Relaxed surfaces of Na6S2O9 (Fm-3m)

Miller indices refer to the conventional cell with roughly a = 9.6 Å. A slab's termination, or an adsorbate's site, needn't be the most stable one. Unless it was free, the lattice is the bulk crystal's, which may come from another functional.

A (111) slab (12 Na, 18 O and 4 S atoms), relaxed in r2SCAN+rVV10:
34
Lattice="6.771 0 0 -3.3855 5.8639 0 0 0 24.1013" pbc="T T F"
O 1.216 0.702 7.412
O 5.555 0.702 7.412
O 3.386 4.459 7.412
S 0 0 7.886
Na -1.661 2.951 7.997
Na 1.661 2.951 7.997
Na 0 5.827 7.997
O 3.386 1.955 9.225
O 0 3.909 9.217
O 0 0 9.383
Na 0 2.041 10.566
Na -1.618 4.843 10.566
Na 1.618 4.843 10.566
S 3.386 1.955 10.709
O 2.174 1.255 11.197
O 4.597 1.255 11.197
O 3.386 3.353 11.197
O 0 2.511 12.904
O -1.211 4.608 12.904
O 1.211 4.608 12.904
S 0 3.909 13.392
Na 1.768 1.021 13.536
Na 5.003 1.021 13.536
Na 3.386 3.823 13.536
O 0 0 14.718
O 3.386 1.955 14.884
O 0 3.909 14.876
Na 3.386 0.037 16.105
Na 1.725 2.913 16.105
Na 5.046 2.913 16.105
S 0 0 16.216
O 0 1.405 16.689
O -2.169 5.162 16.689
O 2.169 5.162 16.689

A (331) slab (30 Na, 45 O and 10 S atoms), relaxed in r2SCAN+rVV10:
85
Lattice="6.771 0 0 3.3855 14.7571 0 0 0 26.733" pbc="T T F"
O 3.386 1.347 7.375
Na 5.16 14.514 7.65
Na 8.382 14.514 7.65
O 6.771 13.003 8.078
O 2.166 3.272 8.2
O 4.605 3.272 8.2
S 3.386 2.453 8.371
Na 6.771 2.344 8.516
O 6.771 0.074 8.929
S 6.771 12.511 9.487
Na 1.726 5.066 9.648
Na 5.045 5.066 9.648
Na 3.386 12.578 9.622
O 3.386 1.856 9.741
O 6.771 6.576 9.66
O 5.549 11.728 9.735
O 7.993 11.728 9.735
O 6.771 3.644 10.393
O 5.551 8.524 10.427
O 7.991 8.524 10.427
O 6.771 13.704 10.395
Na 1.612 0.431 10.588
Na 5.159 0.431 10.588
S 6.771 7.715 10.615
Na 3.386 7.71 10.679
O 3.386 5.462 11.124
Na 3.386 3.249 11.677
Na 5.201 10.467 11.734
Na 8.341 10.467 11.734
S 6.771 3.104 11.775
O 3.386 12.049 11.86
O 1.211 2.272 11.97
O 5.56 2.272 11.97
O 6.771 7.173 12.013
O 3.386 9.081 12.537
O 4.593 14.018 12.587
O 8.949 14.018 12.587
O 6.771 4.222 12.74
Na 1.776 5.858 12.708
Na 4.995 5.858 12.708
Na 6.771 13.072 12.826
S 3.386 13.181 12.812
O 6.771 10.874 13.367
S 3.386 8.566 13.921
Na 6.771 8.675 13.907
Na 1.609 1.132 14.025
Na 5.162 1.132 14.025
O 3.386 2.768 13.993
O 2.178 7.73 14.146
O 4.593 7.73 14.146
O 3.386 12.666 14.196
O 6.771 14.574 14.72
O 2.174 4.718 14.763
O 4.597 4.718 14.763
O 3.386 9.698 14.873
S 3.386 3.886 14.958
Na 5.201 11.28 14.999
Na 8.341 11.28 14.999
Na 6.771 3.741 15.056
O 6.771 1.528 15.609
Na 1.773 6.559 16.145
Na 4.998 6.559 16.145
Na 3.386 14.038 16.054
S 6.771 14.032 16.118
O 3.386 3.346 16.34
O 6.771 8.044 16.338
O 5.551 13.223 16.306
O 7.991 13.223 16.306
O 6.771 5.134 16.992
O 5.549 10.019 16.998
O 7.993 10.019 16.998
O 3.386 0.414 17.073
Na 1.66 1.924 17.085
Na 5.111 1.924 17.085
Na 3.386 9.169 17.111
S 6.771 9.236 17.246
O 3.386 6.916 17.804
Na 3.386 4.646 18.217
S 6.771 4.537 18.362
O 1.22 3.718 18.533
O 5.551 3.718 18.533
O 6.771 8.744 18.656
Na 5.16 7.233 19.083
Na 8.382 7.233 19.083
O 6.771 5.643 19.358
